Relaxed structures from a DFT study of the aqueous equilibrium [Cr(H2O)6]³⁺ + C3H2O4²⁻ ⇌ [Cr(C3H2O4)(H2O)4]⁺ + 2 H2O; ligand, in any protonation state: malonate

They can include metastable forms and fragments. Learned potentials proposed many of the starting structures.

A dissolved species (3 C, 1 Cr, 10 H and 8 O atoms, charge +1, quartet), relaxed in B3LYP-D4 in a continuum of water:
22
pbc="F F F"
Cr 0.648 0.096 -0.205
O -0.998 0.987 -0.56
C -2.18 0.754 -0.059
O -3.134 1.495 -0.293
C -2.364 -0.497 0.786
C -1.265 -0.826 1.785
O -0.029 -0.658 1.414
O -1.549 -1.274 2.896
H -2.399 -1.345 0.077
H -3.33 -0.454 1.301
O 0.069 -1.507 -1.294
O 2.421 -0.857 0.148
O 1.525 0.865 -1.896
O 1.332 1.734 0.774
H 1.826 1.559 1.595
H 2.607 -1.131 1.063
H 1.088 0.661 -2.741
H 0.774 -2.015 -1.733
H 3.235 -0.448 -0.195
H 1.695 1.823 -1.903
H -0.624 -1.354 -1.96
H 0.652 2.392 1.001

A dissolved species (3 C, 1 Cr, 12 H and 9 O atoms, charge +1, quartet), relaxed in B3LYP-D4 in a continuum of water:
25
pbc="F F F"
Cr -0.53 1.044 -0.992
O 0.762 0.43 0.406
C 0.543 0.174 1.645
O -0.277 0.786 2.356
C 1.326 -0.996 2.208
C 0.852 -2.308 1.627
O -0.045 -2.443 0.807
O 1.521 -3.342 2.12
H 2.395 -0.889 1.964
H 1.234 -1.05 3.303
O -1.612 1.968 0.447
O -1.525 -0.686 -0.663
O 0.525 2.782 -1.206
O -1.706 1.594 -2.339
O 0.705 0.136 -2.343
H 1.185 -4.175 1.734
H -1.253 1.637 1.326
H -2.566 1.78 0.43
H -1.903 -1.127 -1.441
H -1.007 -1.364 -0.156
H 1.464 2.741 -0.957
H 0.495 3.171 -2.097
H -2.016 0.881 -2.919
H 0.313 -0.053 -3.214
H 1.124 -0.69 -2.045

A dissolved species (3 C, 1 Cr, 10 H and 8 O atoms, charge +1, quartet), relaxed in B3LYP-D4 in a continuum of water:
22
pbc="F F F"
Cr -0.121 -0.656 -0.163
O 0.676 0.21 1.337
C 0.912 1.48 1.52
O 1.542 1.882 2.497
C 0.338 2.465 0.513
C 0.436 2.088 -0.958
O 0.695 2.945 -1.803
O 0.198 0.852 -1.291
H -0.742 2.542 0.739
H 0.782 3.453 0.67
O -0.984 -1.61 -1.751
O -1.955 0.016 0.359
O -0.488 -2.367 0.912
O 1.671 -1.474 -0.643
H -0.909 -2.579 -1.792
H -0.774 -1.274 -2.639
H -2.071 0.294 1.284
H -2.713 -0.553 0.138
H -1.096 -2.279 1.667
H 0.294 -2.84 1.246
H 2.448 -1.04 -0.247
H 1.86 -1.554 -1.595

A dissolved species with 12 outer waters (3 C, 1 Cr, 34 H and 20 O atoms, charge +1, quartet), relaxed in B3LYP-D4 in a continuum of water:
58
pbc="F F F"
Cr -0.274 0.366 -0.015
O -0.556 0.056 -1.922
C -1.664 0.085 -2.59
O -1.736 -0.352 -3.748
C -2.883 0.721 -1.948
C -3.168 0.345 -0.503
O -2.18 0.155 0.297
O -4.347 0.264 -0.118
H -2.701 1.811 -1.95
H -3.77 0.531 -2.562
O 0.017 -1.62 0.246
O 1.69 0.591 -0.349
O -0.494 2.34 -0.267
O -0.101 0.653 1.969
H 0.238 -2.125 -0.587
H -0.724 -2.105 0.728
H 2.216 1.147 0.286
H 2.238 -0.222 -0.567
H -0.232 2.667 -1.178
H 0.009 2.908 0.39
H -0.822 0.218 2.506
H 0.759 0.449 2.426
O 2.319 -2.228 1.734
H 2.269 -3.106 2.141
H 1.45 -2.086 1.292
O 1.559 0.89 -3.534
H 0.916 0.436 -2.947
H 2.408 0.805 -3.076
O 0.933 3.836 1.392
H 1.729 3.267 1.52
H 0.533 3.917 2.271
O 0.201 3.169 -2.698
H 0.748 3.968 -2.683
H 0.782 2.459 -3.064
O -4.481 0.309 2.625
H -4.474 0.252 1.635
H -5.203 -0.272 2.909
O -1.867 -2.764 1.659
H -1.956 -2.075 2.362
H -1.56 -3.562 2.115
O -2.043 -0.597 3.324
H -2.957 -0.247 3.13
H -1.973 -0.659 4.289
O 3.119 -1.574 -0.897
H 2.428 -2.113 -1.35
H 3.124 -1.932 0.014
O 2.244 0.06 3.149
H 2.374 -0.847 2.769
H 2.277 -0.029 4.113
O 3 2.037 1.487
H 2.914 1.373 2.214
H 3.944 2.238 1.399
O 0.903 -2.895 -1.925
H 0.707 -2.572 -2.847
H 0.885 -3.863 -1.964
O 0.434 -1.897 -4.391
H 1.154 -1.253 -4.497
H -0.358 -1.33 -4.214
